Relaxed structures from a DFT study of N on S's site in free-standing monolayer GeS (puckered)

They can include metastable forms and reference structures, such as a clean host or a free molecule. Learned potentials proposed many of the starting structures, and made any amorphous part.

A slab (Ge50NS49, charge +1), relaxed in HSE06:
100
Lattice="17.7165 0 0 0 23.2662 0 0 0 19" pbc="T T F"
Ge 0 4.598 8.062
Ge 3.569 4.583 8.132
Ge 14.148 4.583 8.132
Ge 0 9.208 8.085
Ge 3.563 9.203 8.097
Ge 7.098 9.184 8.114
Ge 10.619 9.184 8.114
Ge 14.154 9.203 8.097
Ge 0 13.842 8.096
Ge 3.551 13.854 8.094
Ge 7.09 13.879 8.093
Ge 10.627 13.879 8.094
Ge 14.166 13.854 8.094
Ge 3.514 18.536 8.141
Ge 14.203 18.536 8.141
Ge 7.098 0.022 8.248
Ge 10.619 0.022 8.248
Ge 7.088 4.533 8.185
Ge 10.629 4.533 8.185
Ge 0 18.488 8.154
Ge 7.077 18.636 8.17
Ge 10.64 18.636 8.17
Ge 3.615 0.147 8.266
Ge 14.102 0.147 8.266
S 1.78 2.991 8.399
S 15.937 2.991 8.399
S 1.781 7.606 8.401
S 5.324 7.588 8.437
S 8.859 7.568 8.447
S 12.394 7.588 8.437
S 15.937 7.606 8.4
S 1.779 12.251 8.402
S 5.329 12.267 8.412
S 8.859 12.283 8.42
S 12.388 12.267 8.412
S 15.938 12.251 8.402
S 1.768 16.912 8.444
S 15.949 16.912 8.444
S 5.3 2.929 8.515
S 8.859 2.929 8.53
S 12.418 2.928 8.514
S 5.305 17.001 8.45
S 8.859 17.04 8.459
S 12.412 17 8.451
S 5.281 21.688 8.512
S 8.859 21.663 8.533
S 12.436 21.688 8.512
S 1.73 21.748 8.555
S 15.988 21.748 8.554
Ge 0 22.97 9.078
N 0 1.092 10.125
S 0 5.296 10.362
S 3.533 5.29 10.425
S 14.184 5.29 10.425
S 0 9.925 10.383
S 3.551 9.929 10.393
S 7.094 9.932 10.403
S 10.623 9.933 10.404
S 14.166 9.929 10.393
S 0 14.554 10.408
S 3.553 14.579 10.4
S 7.089 14.636 10.39
S 10.628 14.636 10.39
S 14.164 14.578 10.4
S 3.466 0.695 10.546
S 14.251 0.696 10.546
S 7.078 5.274 10.466
S 10.639 5.274 10.466
S 0 19.206 10.5
S 3.528 19.283 10.464
S 7.064 19.338 10.478
S 10.654 19.338 10.478
S 14.189 19.282 10.464
S 7.06 0.682 10.558
S 10.657 0.682 10.558
Ge 1.551 2.237 10.672
Ge 16.166 2.238 10.672
Ge 1.762 6.906 10.701
Ge 5.305 6.898 10.742
Ge 12.413 6.898 10.742
Ge 15.955 6.906 10.701
Ge 1.774 11.525 10.703
Ge 5.321 11.533 10.712
Ge 8.859 11.541 10.718
Ge 12.396 11.533 10.712
Ge 15.943 11.525 10.704
Ge 1.772 16.141 10.743
Ge 15.945 16.141 10.744
Ge 5.306 16.2 10.738
Ge 8.859 16.237 10.736
Ge 12.411 16.199 10.739
Ge 5.277 2.318 10.837
Ge 8.859 2.286 10.849
Ge 12.44 2.318 10.837
Ge 8.859 6.884 10.752
Ge 5.304 20.946 10.795
Ge 8.859 20.931 10.818
Ge 12.413 20.946 10.795
Ge 1.774 20.741 10.938
Ge 15.944 20.74 10.937

A slab (Ge50NS49, net moment 1 μB), relaxed in HSE06:
100
Lattice="17.7165 0 0 0 23.2662 0 0 0 19" pbc="T T F"
Ge 0 4.566 8.12
Ge 7.078 4.542 8.218
Ge 10.639 4.542 8.218
Ge 3.545 4.572 8.182
Ge 14.173 4.572 8.183
Ge 0 9.238 8.249
Ge 0 18.515 8.233
Ge 3.525 18.534 8.23
Ge 14.193 18.534 8.231
Ge 7.084 18.563 8.241
Ge 10.633 18.563 8.241
Ge 3.569 23.227 8.178
Ge 7.087 23.199 8.201
Ge 10.631 23.199 8.202
Ge 14.149 23.227 8.179
Ge 3.553 9.234 8.256
Ge 7.093 9.22 8.266
Ge 10.625 9.22 8.267
Ge 14.164 9.234 8.257
Ge 0 13.877 8.276
Ge 3.547 13.88 8.274
Ge 7.087 13.892 8.276
Ge 10.631 13.892 8.276
Ge 14.17 13.881 8.275
S 1.776 2.978 8.438
S 15.941 2.978 8.439
S 5.297 2.938 8.501
S 8.859 2.939 8.513
S 12.421 2.938 8.502
S 1.776 7.634 8.534
S 15.941 7.634 8.534
S 5.311 21.575 8.474
S 8.859 21.592 8.512
S 12.406 21.575 8.475
S 1.726 21.657 8.522
S 15.991 21.657 8.522
S 5.319 7.62 8.555
S 8.859 7.606 8.561
S 12.399 7.62 8.556
S 1.775 12.277 8.582
S 5.321 12.282 8.588
S 8.859 12.292 8.592
S 12.396 12.282 8.589
S 15.942 12.277 8.583
S 1.769 16.919 8.561
S 15.949 16.919 8.561
S 5.304 16.958 8.561
S 8.859 16.957 8.558
S 12.413 16.958 8.561
Ge 0 23.217 8.567
N 0.001 0.943 10.105
S 0 5.256 10.435
S 3.482 0.595 10.451
S 7.059 0.636 10.496
S 10.658 0.636 10.497
S 14.236 0.595 10.452
S 7.079 5.247 10.514
S 10.638 5.247 10.514
S 3.534 5.257 10.488
S 14.184 5.257 10.49
S 0 19.28 10.521
S 3.521 19.315 10.512
S 7.076 19.302 10.524
S 10.641 19.302 10.524
S 14.197 19.315 10.513
S 0 9.936 10.552
S 3.546 9.937 10.558
S 7.091 9.937 10.563
S 10.626 9.937 10.564
S 14.171 9.937 10.559
S 0.001 14.606 10.57
S 3.546 14.616 10.565
S 7.085 14.641 10.563
S 10.633 14.641 10.563
S 14.171 14.616 10.566
Ge 1.498 2.056 10.683
Ge 16.22 2.056 10.683
Ge 5.24 2.228 10.794
Ge 8.858 2.228 10.806
Ge 12.478 2.228 10.795
Ge 8.859 6.844 10.84
Ge 1.757 6.851 10.81
Ge 5.301 6.852 10.835
Ge 12.416 6.852 10.836
Ge 15.961 6.851 10.81
Ge 1.758 20.89 10.841
Ge 5.309 20.931 10.783
Ge 8.859 20.908 10.814
Ge 12.408 20.931 10.784
Ge 15.96 20.89 10.841
Ge 1.772 11.537 10.872
Ge 5.317 11.539 10.877
Ge 8.859 11.543 10.88
Ge 12.4 11.539 10.877
Ge 15.945 11.537 10.873
Ge 1.771 16.213 10.862
Ge 5.308 16.237 10.859
Ge 12.41 16.237 10.86
Ge 15.947 16.213 10.863
Ge 8.859 16.252 10.854

A slab (Ge50NS49, net moment 1 μB), relaxed in HSE06:
100
Lattice="17.7165 0 0 0 23.2662 0 0 0 19" pbc="T T F"
Ge 0 4.597 8.145
Ge 3.569 0.004 8.187
Ge 14.148 0.004 8.188
Ge 3.545 4.603 8.208
Ge 7.079 4.573 8.247
Ge 10.638 4.573 8.247
Ge 14.172 4.603 8.208
Ge 14.163 9.25 8.243
Ge 0 9.254 8.233
Ge 3.554 9.25 8.243
Ge 0 13.898 8.222
Ge 3.548 13.902 8.223
Ge 7.087 13.914 8.228
Ge 10.63 13.914 8.228
Ge 14.169 13.902 8.223
Ge 0 18.553 8.193
Ge 3.526 18.572 8.19
Ge 7.085 18.601 8.205
Ge 10.633 18.601 8.205
Ge 14.191 18.572 8.191
Ge 7.087 23.242 8.212
Ge 10.63 23.242 8.212
Ge 7.093 9.236 8.256
Ge 10.624 9.236 8.256
S 1.776 3.01 8.466
S 5.298 2.97 8.53
S 8.859 2.97 8.544
S 12.419 2.97 8.531
S 15.941 3.01 8.466
S 1.777 7.654 8.537
S 15.941 7.654 8.537
S 1.775 12.3 8.537
S 5.321 12.305 8.546
S 12.396 12.305 8.546
S 15.942 12.3 8.537
S 1.769 16.954 8.508
S 5.304 16.993 8.511
S 8.859 16.992 8.51
S 12.413 16.993 8.512
S 15.948 16.954 8.508
S 5.311 21.616 8.469
S 8.859 21.631 8.508
S 12.406 21.616 8.469
S 1.727 21.697 8.515
S 15.991 21.697 8.515
S 5.319 7.64 8.561
S 8.859 7.625 8.569
S 12.398 7.64 8.561
S 8.859 12.316 8.551
Ge 0 23.257 8.574
N 0 0.967 10.122
S 3.481 0.618 10.467
S 14.236 0.618 10.467
S 7.059 0.657 10.514
S 10.658 0.657 10.514
S 0 5.292 10.457
S 3.533 5.294 10.513
S 7.079 5.284 10.542
S 10.639 5.284 10.542
S 14.184 5.294 10.513
S 0 9.977 10.528
S 3.546 9.978 10.536
S 7.091 9.979 10.545
S 10.627 9.979 10.545
S 14.171 9.978 10.536
S 0 14.637 10.513
S 3.546 14.647 10.511
S 14.171 14.646 10.511
S 7.084 14.672 10.511
S 10.633 14.672 10.511
S 0 19.298 10.487
S 3.521 19.334 10.48
S 7.076 19.321 10.494
S 10.641 19.321 10.494
S 14.197 19.334 10.48
Ge 1.497 2.077 10.706
Ge 16.22 2.077 10.706
Ge 5.24 2.249 10.819
Ge 8.859 2.247 10.833
Ge 12.477 2.249 10.819
Ge 1.756 6.89 10.82
Ge 5.3 6.892 10.848
Ge 12.417 6.892 10.849
Ge 15.961 6.89 10.82
Ge 1.772 11.581 10.834
Ge 5.317 11.583 10.841
Ge 8.859 11.587 10.846
Ge 12.4 11.583 10.841
Ge 15.945 11.581 10.834
Ge 1.77 16.243 10.808
Ge 15.947 16.243 10.808
Ge 5.307 16.267 10.808
Ge 8.859 16.282 10.805
Ge 12.41 16.267 10.808
Ge 1.757 20.905 10.824
Ge 5.308 20.947 10.77
Ge 8.858 20.923 10.801
Ge 12.409 20.947 10.77
Ge 15.96 20.904 10.824
Ge 8.859 6.884 10.855

A slab (Ge50NS49, charge -1), relaxed in HSE06:
100
Lattice="17.7165 0 0 0 23.2662 0 0 0 19" pbc="T T F"
Ge 3.522 23.074 8.048
Ge 14.195 23.074 8.049
Ge 0 4.621 8.076
Ge 3.532 4.615 8.131
Ge 14.185 4.616 8.131
Ge 7.074 23.132 8.115
Ge 10.644 23.132 8.115
Ge 0 0.125 8.222
Ge 7.071 4.566 8.166
Ge 10.646 4.566 8.166
S 1.776 3.045 8.334
S 15.942 3.045 8.334
Ge 0 9.295 8.309
Ge 3.549 9.291 8.318
Ge 7.09 9.276 8.331
Ge 10.627 9.276 8.331
Ge 14.168 9.291 8.319
Ge 7.094 18.529 8.268
Ge 10.624 18.529 8.269
Ge 0 18.561 8.25
Ge 3.537 18.561 8.273
Ge 14.181 18.561 8.273
S 5.29 2.972 8.405
S 8.859 2.964 8.425
S 12.428 2.973 8.405
Ge 0 13.93 8.358
Ge 3.546 13.927 8.361
Ge 7.086 13.926 8.369
Ge 10.631 13.925 8.369
Ge 14.171 13.927 8.362
S 5.338 21.492 8.417
S 12.379 21.492 8.418
S 8.859 21.548 8.461
S 1.729 21.562 8.451
S 15.988 21.562 8.451
S 1.775 7.693 8.566
S 5.317 7.678 8.588
S 8.859 7.662 8.592
S 12.4 7.678 8.588
S 15.942 7.693 8.566
S 1.774 16.944 8.594
S 5.31 16.945 8.606
S 8.859 16.913 8.609
S 12.408 16.944 8.607
S 15.943 16.944 8.595
S 1.773 12.324 8.663
S 5.316 12.318 8.669
S 8.859 12.321 8.672
S 12.401 12.318 8.669
S 15.945 12.324 8.663
N 0 0.886 9.953
S 3.478 0.563 10.293
S 14.239 0.563 10.293
S 7.053 0.631 10.386
S 10.664 0.631 10.386
S 0 5.27 10.427
S 7.077 5.243 10.475
S 10.64 5.243 10.475
S 3.533 5.264 10.463
S 14.184 5.264 10.463
S 0 19.309 10.51
S 3.535 19.321 10.539
S 7.09 19.295 10.534
S 10.627 19.295 10.534
S 14.182 19.321 10.539
Ge 1.447 1.97 10.578
Ge 16.271 1.97 10.578
S 0.001 9.972 10.62
S 3.543 9.97 10.627
S 7.089 9.967 10.635
S 10.628 9.967 10.635
S 14.174 9.97 10.628
S 0 14.669 10.638
S 3.541 14.664 10.642
S 14.176 14.663 10.643
Ge 5.2 2.193 10.674
Ge 8.858 2.209 10.702
Ge 12.517 2.193 10.674
S 7.082 14.656 10.652
S 10.635 14.655 10.653
Ge 5.315 20.935 10.742
Ge 12.403 20.935 10.743
Ge 1.758 20.962 10.741
Ge 15.96 20.962 10.742
Ge 1.755 6.843 10.825
Ge 5.298 6.836 10.843
Ge 8.859 6.822 10.842
Ge 12.419 6.836 10.843
Ge 15.962 6.843 10.825
Ge 8.859 20.913 10.776
Ge 1.77 11.572 10.943
Ge 5.314 11.569 10.949
Ge 12.403 11.569 10.949
Ge 15.947 11.572 10.944
Ge 1.771 16.291 10.895
Ge 5.312 16.28 10.907
Ge 8.859 16.27 10.912
Ge 12.405 16.279 10.908
Ge 15.946 16.291 10.895
Ge 8.858 11.57 10.952

A slab (Ge50NS49, charge +1), relaxed in rev-vdW-DF2:
100
Lattice="18.3517 0 0 0 21.881 0 0 0 19" pbc="T T F"
Ge 0 4.358 8.1
Ge 7.35 0.062 8.226
Ge 11.001 0.062 8.226
Ge 3.672 4.361 8.16
Ge 7.336 4.355 8.223
Ge 11.016 4.354 8.222
Ge 14.68 4.361 8.16
Ge 3.688 8.744 8.171
Ge 7.354 8.711 8.18
Ge 10.998 8.712 8.18
Ge 14.664 8.744 8.172
Ge 0 8.754 8.165
Ge 0 13.092 8.174
Ge 3.685 13.105 8.172
Ge 7.344 13.144 8.17
Ge 11.007 13.144 8.171
Ge 14.667 13.105 8.173
Ge 0 17.447 8.181
Ge 3.629 17.507 8.173
Ge 14.723 17.507 8.173
Ge 7.328 17.605 8.195
Ge 11.024 17.605 8.195
Ge 3.729 0.21 8.263
Ge 14.622 0.209 8.261
S 1.83 2.722 8.429
S 16.523 2.721 8.429
S 9.176 7.05 8.439
S 1.843 7.116 8.412
S 5.514 7.091 8.434
S 12.838 7.091 8.434
S 16.508 7.116 8.412
S 1.847 11.469 8.423
S 5.531 11.487 8.434
S 9.176 11.519 8.442
S 12.821 11.487 8.435
S 16.505 11.469 8.423
S 1.827 15.837 8.432
S 16.524 15.837 8.432
S 5.47 15.943 8.426
S 12.881 15.944 8.427
S 9.176 15.972 8.422
S 5.464 20.333 8.429
S 12.887 20.333 8.427
S 5.484 2.694 8.47
S 9.176 2.723 8.469
S 12.869 2.693 8.47
S 9.175 20.283 8.459
S 1.752 20.435 8.457
S 16.599 20.434 8.455
Ge -0.001 21.772 8.876
N 0 1.003 10.286
S 0 4.913 10.452
S 3.655 4.905 10.515
S 14.697 4.905 10.515
S 0 9.287 10.529
S 3.685 9.286 10.534
S 7.357 9.278 10.538
S 10.995 9.278 10.538
S 14.667 9.286 10.535
S 0 13.641 10.545
S 3.683 13.667 10.534
S 14.669 13.667 10.535
S 7.338 13.751 10.524
S 11.013 13.751 10.524
S 3.611 18.132 10.541
S 14.74 18.132 10.541
S 3.6 0.561 10.615
S 7.32 0.564 10.6
S 11.032 0.564 10.6
S 14.753 0.559 10.613
S 7.326 4.891 10.576
S 11.026 4.89 10.576
S 0 18.045 10.562
S 7.304 18.13 10.557
S 11.048 18.131 10.557
Ge 1.605 2.12 10.775
Ge 16.748 2.12 10.775
Ge 9.176 2.199 10.841
Ge 12.891 2.212 10.85
Ge 5.486 6.545 10.796
Ge 9.176 6.53 10.806
Ge 12.866 6.544 10.796
Ge 1.83 6.551 10.764
Ge 16.521 6.55 10.764
Ge 1.841 10.918 10.787
Ge 5.521 10.918 10.794
Ge 9.176 10.925 10.799
Ge 12.83 10.919 10.794
Ge 16.51 10.918 10.787
Ge 1.837 15.268 10.798
Ge 5.491 15.344 10.787
Ge 12.861 15.344 10.787
Ge 16.515 15.268 10.799
Ge 9.176 15.395 10.776
Ge 5.488 19.797 10.787
Ge 9.175 19.753 10.818
Ge 12.863 19.798 10.786
Ge 5.462 2.214 10.85
Ge 1.813 19.664 10.9
Ge 16.538 19.664 10.9

A slab (Ge50NS49, net moment 1 μB), relaxed in rev-vdW-DF2:
100
Lattice="18.3517 0 0 0 21.881 0 0 0 19" pbc="T T F"
Ge 0 4.327 8.12
Ge 3.67 0.026 8.22
Ge 7.337 0.003 8.235
Ge 11.015 0.003 8.235
Ge 14.681 0.026 8.22
Ge 3.664 4.354 8.2
Ge 14.687 4.354 8.2
Ge 0 8.769 8.246
Ge 0 17.481 8.222
Ge 3.644 17.524 8.249
Ge 14.707 17.524 8.248
Ge 7.328 4.349 8.251
Ge 11.023 4.349 8.251
Ge 7.349 8.742 8.271
Ge 11.003 8.742 8.271
Ge 3.68 8.762 8.257
Ge 14.671 8.762 8.256
Ge 0 13.129 8.271
Ge 3.679 13.132 8.272
Ge 14.672 13.132 8.272
Ge 7.34 13.155 8.283
Ge 11.011 13.155 8.283
Ge 7.336 17.547 8.261
Ge 11.016 17.547 8.261
S 1.839 2.725 8.441
S 16.512 2.725 8.44
S 5.497 20.235 8.443
S 12.854 20.236 8.443
Ge 0 0.106 8.499
S 5.486 2.705 8.472
S 9.175 2.718 8.477
S 12.865 2.705 8.472
S 1.839 7.133 8.476
S 5.51 7.116 8.495
S 9.176 7.089 8.504
S 12.841 7.115 8.495
S 16.512 7.133 8.476
S 1.841 11.496 8.512
S 5.519 11.5 8.525
S 9.176 11.524 8.529
S 12.832 11.499 8.524
S 16.51 11.496 8.512
S 1.835 15.852 8.492
S 5.48 15.912 8.504
S 9.176 15.898 8.497
S 12.871 15.912 8.504
S 16.517 15.852 8.492
S 9.176 20.245 8.482
S 1.77 20.329 8.478
S 16.582 20.329 8.478
N 0 0.875 10.227
S 0 4.889 10.479
S 3.613 0.491 10.562
S 7.316 0.543 10.595
S 11.035 0.543 10.595
S 14.739 0.491 10.562
S 3.652 4.894 10.559
S 7.327 4.887 10.609
S 11.024 4.887 10.608
S 14.699 4.894 10.56
S 0 9.298 10.608
S 3.674 9.293 10.619
S 7.349 9.292 10.63
S 11.002 9.291 10.63
S 14.677 9.293 10.619
S 0 13.682 10.629
S 3.673 13.691 10.627
S 7.334 13.731 10.636
S 11.018 13.731 10.636
S 14.678 13.691 10.627
S 0 18.059 10.573
S 3.619 18.127 10.604
S 7.324 18.091 10.613
S 11.028 18.092 10.613
S 14.732 18.128 10.603
Ge 1.537 1.969 10.774
Ge 16.815 1.969 10.774
Ge 5.426 2.158 10.831
Ge 9.176 2.171 10.835
Ge 12.925 2.159 10.831
Ge 1.819 6.517 10.815
Ge 5.481 6.525 10.845
Ge 12.87 6.525 10.844
Ge 16.532 6.517 10.815
Ge 1.795 19.734 10.847
Ge 9.176 19.723 10.845
Ge 16.557 19.734 10.847
Ge 5.485 19.761 10.814
Ge 12.867 19.762 10.814
Ge 9.176 6.519 10.856
Ge 1.837 10.931 10.867
Ge 5.51 10.929 10.876
Ge 9.176 10.935 10.88
Ge 12.842 10.929 10.876
Ge 16.514 10.931 10.867
Ge 1.833 15.324 10.854
Ge 16.518 15.324 10.854
Ge 5.492 15.354 10.862
Ge 9.176 15.379 10.854
Ge 12.859 15.354 10.862

A slab (Ge50NS49, charge -1), relaxed in rev-vdW-DF2:
100
Lattice="18.3517 0 0 0 21.881 0 0 0 19" pbc="T T F"
Ge 0.001 4.371 8.096
Ge 3.643 21.778 8.114
Ge 14.709 21.777 8.118
Ge 18.349 0.146 8.246
Ge 7.322 4.34 8.214
Ge 11.032 4.339 8.216
Ge 3.652 4.373 8.17
Ge 14.701 4.372 8.172
Ge -0.001 17.507 8.233
Ge 7.331 21.842 8.19
Ge 11.022 21.84 8.193
S 1.846 2.77 8.309
S 16.508 2.769 8.308
Ge 0 8.78 8.257
Ge 3.679 8.778 8.276
Ge 7.347 8.761 8.301
Ge 11.006 8.759 8.3
Ge 14.673 8.777 8.275
Ge 0 13.157 8.302
Ge 3.679 13.153 8.309
Ge 7.341 13.16 8.329
Ge 11.011 13.161 8.33
Ge 14.673 13.154 8.31
Ge 3.653 17.536 8.281
Ge 7.342 17.504 8.281
Ge 11.009 17.504 8.284
Ge 14.698 17.537 8.286
S 5.483 2.709 8.4
S 9.177 2.71 8.424
S 12.871 2.707 8.403
S 1.801 20.202 8.426
S 5.529 20.165 8.403
S 12.823 20.163 8.408
S 16.55 20.2 8.431
S 1.841 7.15 8.46
S 5.511 7.136 8.501
S 9.176 7.11 8.513
S 12.841 7.134 8.502
S 16.511 7.149 8.461
S 1.838 11.516 8.528
S 5.514 11.508 8.548
S 12.838 11.51 8.548
S 16.513 11.517 8.528
S 9.176 15.848 8.535
S 1.845 15.861 8.504
S 5.494 15.885 8.533
S 12.857 15.886 8.536
S 16.507 15.862 8.506
S 9.176 20.217 8.451
S 9.176 11.523 8.557
N 0.002 0.784 10.065
S 3.61 0.449 10.437
S 14.744 0.451 10.44
S 7.312 0.532 10.536
S 11.04 0.533 10.538
S 0 4.884 10.491
S 3.65 4.882 10.548
S 14.703 4.881 10.55
Ge 1.489 1.894 10.645
Ge 16.868 1.895 10.644
S 7.326 4.866 10.576
S 11.027 4.866 10.577
S 0 9.305 10.624
S 3.668 9.302 10.64
S 14.684 9.302 10.639
S 0.001 18.049 10.572
S 3.645 18.109 10.63
S 7.338 18.079 10.622
S 11.012 18.079 10.625
S 14.707 18.11 10.635
Ge 5.389 2.122 10.742
Ge 12.964 2.123 10.745
S 7.345 9.299 10.659
S 11.007 9.299 10.659
S 0 13.706 10.654
S 3.669 13.701 10.661
S 7.334 13.706 10.683
S 11.018 13.706 10.684
S 14.682 13.701 10.662
Ge 9.176 2.151 10.774
Ge 1.813 6.503 10.801
Ge 5.475 6.499 10.839
Ge 9.176 6.487 10.846
Ge 12.878 6.498 10.84
Ge 16.54 6.502 10.802
Ge 9.174 19.718 10.821
Ge 1.799 19.752 10.778
Ge 5.489 19.752 10.783
Ge 12.861 19.753 10.788
Ge 16.554 19.751 10.783
Ge 1.832 10.939 10.877
Ge 5.504 10.935 10.894
Ge 9.176 10.939 10.904
Ge 12.848 10.935 10.894
Ge 16.519 10.939 10.877
Ge 1.833 15.356 10.862
Ge 5.497 15.351 10.886
Ge 9.175 15.352 10.891
Ge 12.854 15.351 10.889
Ge 16.519 15.356 10.864
